Relaxed crystal structures

CaLaFe2O6 (Pmn21), relaxed in r2SCAN:
{"group": "Pmn2_1", "cell": {"a": 7.656, "b": 5.456, "c": 5.435}, "sites": [["Ca", "2a", 0, 0.2123, 0], ["La", "2a", 0, 0.7256, 0.4864], ["Fe", "4b", 0.2492, 0.2506, 0.4911], ["O", "2a", 0, 0.2598, 0.5655], ["O", "2a", 0, 0.7638, 0.9298], ["O", "4b", 0.2112, 0.4663, 0.2084], ["O", "4b", 0.2168, 0.9726, 0.2681]]}

Ca2Fe3O8 (P-1), relaxed in r2SCAN:
{"group": "P-1", "cell": {"a": 4.899, "b": 6.041, "c": 6.167, "alpha": 62.11, "beta": 70.85, "gamma": 88.91}, "sites": [["Ca", "2i", 0.1652, 0.7219, 0.5542], ["Fe", "1a", 0, 0, 0], ["Fe", "2i", 0.4855, 0.7371, 0.9888], ["O", "2i", 0.0896, 0.6904, 0.2044], ["O", "2i", 0.1209, 0.1247, 0.1872], ["O", "2i", 0.3961, 0.0493, 0.79], ["O", "2i", 0.4784, 0.57, 0.7791]]}

CaFe3O6 (C2/m), relaxed in r2SCAN:
{"group": "C2/m", "cell": {"a": 5.201, "b": 8.736, "c": 5.853, "beta": 108.55}, "sites": [["Ca", "2d", 0, 0.5, 0.5], ["Fe", "2a", 0, 0, 0], ["Fe", "4g", 0, 0.337, 0], ["O", "4i", 0.716, 0, 0.2032], ["O", "8j", 0.2224, 0.1538, 0.1778]]}

Ca2Fe3O8 (C2), relaxed in r2SCAN:
{"group": "C2", "cell": {"a": 11.044, "b": 6.022, "c": 4.919, "beta": 110.45}, "sites": [["Ca", "4c", 0.7249, 0, 0.6652], ["Fe", "2b", 0, 0.0001, 0.5], ["Fe", "2a", 0, 0.2599, 0], ["Fe", "2a", 0, 0.7299, 0], ["O", "4c", 0.1015, 0.2237, 0.3834], ["O", "4c", 0.104, 0.7806, 0.3953], ["O", "4c", 0.0967, 0.0171, 0.8969], ["O", "4c", 0.1032, 0.4763, 0.9576]]}

Ca2La3Fe3O12 (P1), relaxed in r2SCAN:
{"group": "P1", "cell": {"a": 5.541, "b": 5.611, "c": 7.992, "alpha": 90.61, "beta": 91.04, "gamma": 91.03}, "sites": [["Ca", "1a", 0, 0.5, 0], ["Ca", "1a", 0.9839, 0.0436, 0.2586], ["La", "1a", 0.0114, 0.959, 0.7343], ["La", "1a", 0.508, 0.5475, 0.2505], ["La", "1a", 0.4926, 0.4498, 0.7404], ["Fe", "1a", 0.4984, 0.0004, 0.0027], ["Fe", "1a", 0.0003, 0.4952, 0.4919], ["Fe", "1a", 0.5024, 0.0007, 0.4878], ["O", "1a", 0.322, 0.7269, 0.9481], ["O", "1a", 0.6742, 0.2761, 0.0377], ["O", "1a", 0.2371, 0.1871, 0.943], ["O", "1a", 0.7659, 0.8195, 0.0465], ["O", "1a", 0.2254, 0.2044, 0.5425], ["O", "1a", 0.7781, 0.7911, 0.4469], ["O", "1a", 0.274, 0.6971, 0.5348], ["O", "1a", 0.7235, 0.2949, 0.4535], ["O", "1a", 0.0753, 0.4683, 0.2721], ["O", "1a", 0.9286, 0.5108, 0.7198], ["O", "1a", 0.3996, 0.976, 0.2543], ["O", "1a", 0.5912, 0.0155, 0.7295]]}

Ca3La2Fe3O12 (P-1), relaxed in r2SCAN:
{"group": "P-1", "cell": {"a": 5.498, "b": 5.598, "c": 7.908, "alpha": 91.01, "beta": 91.12, "gamma": 90.11}, "sites": [["Ca", "1c", 0, 0.5, 0], ["Ca", "2i", 0.9775, 0.0505, 0.2623], ["La", "2i", 0.5052, 0.5503, 0.254], ["Fe", "1d", 0.5, 0, 0], ["Fe", "1g", 0, 0.5, 0.5], ["Fe", "1f", 0.5, 0, 0.5], ["O", "2i", 0.3255, 0.7257, 0.9604], ["O", "2i", 0.2372, 0.1813, 0.9438], ["O", "2i", 0.2345, 0.194, 0.551], ["O", "2i", 0.2756, 0.6908, 0.5384], ["O", "2i", 0.0696, 0.473, 0.2773], ["O", "2i", 0.4009, 0.9895, 0.2739]]}

CaFeO3 (R3), relaxed in r2SCAN:
{"group": "R3", "cell": {"a": 5.236, "c": 14.724}, "sites": [["Ca", "3a", 0, 0, 0.355], ["Ca", "3a", 0, 0, 0.6229], ["Fe", "3a", 0, 0, 0.1459], ["Fe", "3a", 0, 0, 0.8337], ["O", "9b", 0.3412, 0.0746, 0.2331], ["O", "9b", 0.6994, 0.9658, 0.754]]}

Ca2Fe3O7 (P-1), relaxed in r2SCAN:
{"group": "P-1", "cell": {"a": 3.036, "b": 5.094, "c": 8.861, "alpha": 105.07, "beta": 90.6, "gamma": 104.85}, "sites": [["Ca", "2i", 0.328, 0.6228, 0.2029], ["Fe", "1a", 0, 0, 0], ["Fe", "2i", 0.1458, 0.2289, 0.4164], ["O", "1f", 0.5, 0, 0.5], ["O", "2i", 0.0078, 0.0193, 0.7905], ["O", "2i", 0.2563, 0.5269, 0.6249], ["O", "2i", 0.3076, 0.7261, 0.9577]]}
